Relaxed surfaces of CaTiN2 (P4/nmm)

Miller indices refer to the conventional cell with roughly a = 3.8 Å, c = 7.5 Å. A slab's termination, or an adsorbate's site, needn't be the most stable one. Unless it was free, the lattice is the bulk crystal's, which may come from another functional.

A (111) slab (10 Ca, 20 N and 10 Ti atoms), relaxed in r2SCAN:
40
Lattice="5.3449 0 0 2.6724 7.9882 0 0 0 27.1467" pbc="T T F"
Ti 5.345 2.801 7.683
N 5.345 4.529 8.292
N 1.329 1.895 8.532
N 4.016 1.895 8.532
Ca 2.672 4.56 8.466
Ca 5.345 6.718 9.073
N 2.672 6.822 9.114
Ti 5.345 0.623 9.524
Ti 2.672 1.954 10.008
N 2.672 3.664 10.718
Ca 5.345 3.736 10.742
N 1.335 0.817 11.014
N 4.01 0.817 11.014
Ca 2.672 5.938 11.494
N 5.345 6.008 11.499
Ti 5.345 7.744 12.083
Ti 5.345 1.049 12.518
N 5.345 2.783 13.13
Ca 2.672 2.908 13.189
N 4.005 7.959 13.573
N 6.685 7.959 13.573
Ca 5.345 5.022 13.958
N 2.672 5.147 14.017
Ti 2.672 6.881 14.628
Ti 2.672 0.186 15.063
N 2.672 1.922 15.648
Ca 5.345 1.992 15.653
N 4.007 7.113 16.133
N 6.683 7.113 16.133
Ca 2.672 4.194 16.405
N 5.345 4.266 16.428
Ti 5.345 5.976 17.139
Ti 2.672 7.307 17.623
N 5.345 1.108 18.033
Ca 2.672 1.212 18.074
N 4.002 6.035 18.615
N 6.688 6.035 18.615
Ca 5.345 3.37 18.681
N 2.672 3.401 18.854
Ti 2.672 5.129 19.464

A (221) slab (16 Ca, 32 N and 16 Ti atoms), relaxed in r2SCAN:
64
Lattice="5.3449 0 0 2.6724 15.2913 0 0 0 25.5452" pbc="T T F"
N 4.38 2.854 7.661
Ti 2.899 11.531 7.809
N 3.035 13.321 8.112
Ca 5.548 13.346 8.307
Ca 0.188 0.339 8.506
N 3.004 0.326 8.719
Ti 3.026 2.14 8.732
N 4.164 10.615 8.772
N 6.863 10.98 8.859
Ti 5.346 3.708 9.011
N 5.319 5.523 9.447
Ca 2.739 5.639 9.453
Ca 5.37 7.805 9.803
N 1.457 2.732 9.924
N 2.703 7.895 9.852
Ti 2.753 9.717 9.988
N 4.114 2.864 10.239
Ti 5.437 11.071 10.253
N 5.411 12.861 10.695
Ca 2.788 12.957 10.664
N 0.122 0.054 11.069
Ca 5.45 15.182 11.101
Ti 5.426 1.85 11.35
N 6.711 10.059 11.422
N 4.034 10.185 11.443
Ti 2.689 3.23 11.553
N 2.677 5.022 11.873
Ca 5.319 5.156 11.918
Ca 2.653 7.414 12.311
N 5.327 7.48 12.364
Ti 5.341 9.287 12.663
N 4.007 2.199 12.782
N 1.338 2.411 12.764
Ti 2.676 10.614 12.882
N 2.691 12.421 13.181
Ca 5.364 12.487 13.234
Ca 2.698 14.745 13.627
N 5.34 14.879 13.672
Ti 2.656 1.379 13.992
N 3.983 9.716 14.102
N 6.651 9.843 14.123
Ti 5.264 2.759 14.196
Ca 2.567 4.719 14.444
N 5.223 4.555 14.476
Ca 5.23 6.944 14.881
N 2.606 7.04 14.85
N 1.231 1.746 15.306
Ti 2.58 8.83 15.292
N 3.888 1.878 15.621
Ti 5.264 10.184 15.557
N 5.314 12.006 15.693
Ca 2.647 12.096 15.742
Ca 5.278 14.262 16.092
N 2.699 14.378 16.099
Ti 5.344 0.902 16.534
N 6.499 8.921 16.686
Ti 2.319 2.47 16.813
N 2.341 4.284 16.826
N 3.853 9.286 16.773
Ca 5.157 4.271 17.039
Ca 2.469 6.555 17.238
N 4.983 6.58 17.433
Ti 5.118 8.37 17.737
N 0.965 1.756 17.885

A (311) slab (18 Ca, 36 N and 18 Ti atoms), relaxed in r2SCAN:
72
Lattice="8.4234 0 0 -3.3362 10.8147 0 0 0 25.4251" pbc="T T F"
Ti -0.652 7.298 7.592
N 6.366 6.109 7.906
N 4.008 0.187 8.046
N 0.969 6.785 8.107
Ca 7.014 1.385 8.154
Ca 3.06 5.886 8.429
N 0.675 0.555 8.484
Ti -1.071 10.432 8.551
Ti 6.14 4.347 8.797
N 4.689 3.083 9.006
N -1.206 8.488 8.983
Ca 1.815 8.955 9.111
N -0.741 3.476 9.229
N 3.973 7.826 9.489
Ca 1.367 2.532 9.577
Ti 5.673 7.194 9.582
Ti 4.401 1.149 9.663
N 6.04 0.417 10.186
Ca 0.218 5.689 10.213
N 5.552 5.312 10.331
N -0.545 10.768 10.376
N 2.387 4.792 10.475
Ca 4.815 10.22 10.519
Ti 4.02 3.98 10.757
Ti -0.659 8.88 11.072
Ca 6.951 2.593 11.407
N 0.983 8.143 11.37
N 3.737 2.178 11.466
N -2.148 7.612 11.467
Ca 3.117 7.088 11.729
N 0.697 1.676 11.838
Ti 2.333 0.888 12.062
Ti 6.1 5.715 12.224
N -0.689 4.964 12.534
Ca 1.958 10.338 12.479
N 4.575 4.472 12.652
N -1.184 9.782 12.773
Ca 1.434 3.916 12.946
N 4.081 9.289 12.891
Ti 5.715 8.539 13.201
Ti 4.395 2.551 13.363
N 6.031 1.763 13.587
Ca 0.275 7.166 13.696
Ca -0.224 0.846 14.018
N 2.991 1.261 13.959
N 5.54 6.642 13.958
N 2.408 6.111 14.055
Ti 4.051 5.374 14.353
Ti -0.628 10.274 14.668
Ca 7 4.034 14.906
N 3.937 3.486 15.049
N 1.004 9.462 14.95
N -2.16 8.942 15.094
N 0.688 3.022 15.239
Ca 3.174 8.565 15.212
Ca 5.36 0.908 15.849
Ti 2.327 2.29 15.762
Ti 6.142 7.06 15.843
N -0.582 6.428 15.937
N 4.132 10.778 16.196
Ca 1.577 5.299 16.314
N 2.039 0.356 16.419
N 4.597 5.766 16.442
Ti -2.749 9.906 16.629
N 6.053 2.884 16.941
Ti 4.463 3.822 16.875
Ca 0.331 8.368 16.996
Ca -0.286 2.055 17.271
N 2.423 7.469 17.318
N 2.72 3.252 17.379
N 5.449 8.145 17.519
Ti 4.043 6.956 17.833

A (312) slab (18 Ca, 36 N and 18 Ti atoms), relaxed in r2SCAN:
72
Lattice="9.2324 0 0 3.0439 10.2245 0 0 0 25.9554" pbc="T T F"
Ca 7.159 7.665 7.935
Ti 10.149 7.039 8.117
N 9.703 8.814 8.183
N 5.418 6.408 8.524
N 3.147 3.922 8.594
N 8.76 6.097 8.786
Ti 3.755 5.699 8.874
Ca 2.572 0.907 8.995
Ti 8.677 10.172 9.248
N 2.314 7.009 9.384
N 5.222 1.806 9.474
Ca 6.838 4.852 9.579
N 3.745 9.894 9.649
N 7.098 9.281 9.709
Ti 11.429 9.039 9.838
Ca 10.199 4.181 9.87
Ti 3.968 3.197 10.203
Ca 5.2 8.063 10.528
N 8.219 3.023 10.611
N 9.97 10.198 10.628
N 3.96 5.265 10.731
Ti 6.725 2.037 10.962
N 2.532 2.277 10.966
Ca 8.656 7.345 11.048
Ti 2.548 6.45 11.502
Ca 0.529 1.179 11.586
N 5.448 3.33 11.759
N 6.716 6.156 11.785
N 11.587 8.415 11.759
N 10.277 5.538 12.001
Ca 3.982 0.38 12.066
Ti 5.197 5.237 12.272
Ti 10.197 9.666 12.576
Ca 8.302 4.339 12.772
N 7.025 1.423 12.873
N 5.139 9.346 12.864
N 3.755 6.499 13.082
N 8.685 8.8 13.091
Ca 2.477 3.582 13.183
Ti 3.626 8.48 13.379
Ti 5.583 2.684 13.683
Ca 6.797 7.542 13.889
N 9.735 2.383 13.954
N 4.064 1.766 14.17
N 5.331 4.591 14.196
N 11.469 9.731 14.196
Ca 10.251 6.743 14.369
Ti 8.232 1.471 14.454
Ca 2.123 0.577 14.907
N 8.247 5.645 14.989
Ti 4.055 5.884 14.994
N 6.82 2.656 15.224
N 2.561 4.899 15.344
N 3.854 7.948 15.327
Ca 8.624 10.083 15.427
Ti 6.811 4.725 15.753
Ca 9.813 3.74 16.085
Ti 11.627 9.107 16.117
N 6.725 8.865 16.246
N 10.079 8.252 16.306
Ca 3.942 3.07 16.376
N 5.558 6.116 16.481
N 8.466 0.912 16.571
Ti 5.146 7.974 16.708
Ca 8.208 7.015 16.96
Ti 7.025 2.223 17.081
N 2.02 1.825 17.17
N 5.361 1.514 17.431
N 7.633 4 17.362
Ti 0.631 0.882 17.839
N 4.12 9.332 17.773
Ca 3.621 0.256 18.02
